Relaxed structures from a DFT study of gaseous W(CO)4(PF3); name: tetracarbonyl(trifluorophosphine)tungsten

They can include metastable forms and fragments. An ion may have rearranged or come apart. Learned potentials proposed many of the starting structures.

The neutral form of W(CO)4(PF3) (4 C, 3 F, 4 O, 1 P and 1 W atoms, singlet), relaxed in ωB97X-D3(BJ):
13
pbc="F F F"
W 0.466 0.51 -0.067
C 0.423 2.571 -0.058
O 0.322 3.708 -0.039
C 0.758 0.471 1.971
O 0.876 0.429 3.106
C -1.458 0.506 0.206
O -2.601 0.504 0.367
C 0.181 0.478 -2.107
O -0.022 0.438 -3.23
F 1.585 -2.746 -0.216
P 0.323 -1.828 -0.047
F -0.268 -2.517 1.226
F -0.586 -2.524 -1.111

The cation of W(CO)4(PF3) (4 C, 3 F, 4 O, 1 P and 1 W atoms, charge +1, doublet), relaxed in ωB97X-D3(BJ):
13
pbc="F F F"
W 0.399 0.505 -0.03
C 0.489 2.614 -0.115
O 0.501 3.741 -0.173
C 0.656 0.377 2.058
O 0.77 0.281 3.177
C -1.597 0.474 0.092
O -2.731 0.454 0.158
C 0.227 0.607 -2.123
O 0.109 0.668 -3.244
F 1.479 -2.661 -0.636
P 0.318 -1.902 0.044
F 0.286 -2.6 1.42
F -0.905 -2.559 -0.627

The anion of W(CO)4(PF3) (4 C, 3 F, 4 O, 1 P and 1 W atoms, charge -1, doublet), relaxed in ωB97X-D3(BJ):
13
pbc="F F F"
W -0.746 -0.128 0.025
C -1.188 1.451 -1.182
O -1.431 2.35 -1.871
C -1.022 1.048 1.664
O -1.169 1.717 2.599
C -0.624 -1.767 1.236
O -0.547 -2.697 1.92
C -0.777 -1.363 -1.6
O -0.782 -2.063 -2.521
F 2.461 -0.399 0.999
P 1.443 0.249 -0.048
F 2.047 1.72 0.098
F 2.336 -0.119 -1.32

The neutral form of W(CO)3(PF3) (3 C, 3 F, 3 O, 1 P and 1 W atoms, singlet), relaxed in ωB97X-D3(BJ):
11
pbc="F F F"
W -1.088 -0.013 -0.534
C -0.89 -2.047 -0.676
O -0.676 -3.166 -0.727
C -1.113 2.024 -0.329
O -1.022 3.152 -0.187
C 0.469 0.166 -1.656
O 1.404 0.273 -2.322
F 1.441 -1.2 1.209
P 0.344 -0.079 1.157
F -0.163 -0.247 2.641
F 1.297 1.139 1.424

The cation of W(CO)3(PF3) (3 C, 3 F, 3 O, 1 P and 1 W atoms, charge +1, doublet), relaxed in ωB97X-D3(BJ):
11
pbc="F F F"
W -1.041 -0.007 -0.532
C -1.035 -2.095 -0.746
O -0.977 -3.213 -0.863
C -1.121 2.076 -0.308
O -1.118 3.193 -0.164
C 0.605 -0.057 -1.633
O 1.549 -0.094 -2.26
F 1.774 -0.733 1.073
P 0.452 0.048 1.214
F -0.091 -0.53 2.539
F 1.004 1.41 1.681

The anion of W(CO)3(PF3) (3 C, 3 F, 3 O, 1 P and 1 W atoms, charge -1, doublet), relaxed in ωB97X-D3(BJ):
11
pbc="F F F"
W -1.011 -0.012 -0.509
C -1.011 -2.029 -0.729
O -0.936 -3.179 -0.84
C -1.248 1.999 -0.377
O -1.312 3.151 -0.288
C 0.576 0.172 -1.581
O 1.523 0.284 -2.255
F 1.562 -1.203 1.265
P 0.436 -0.077 1.158
F -0.02 -0.23 2.693
F 1.441 1.126 1.463
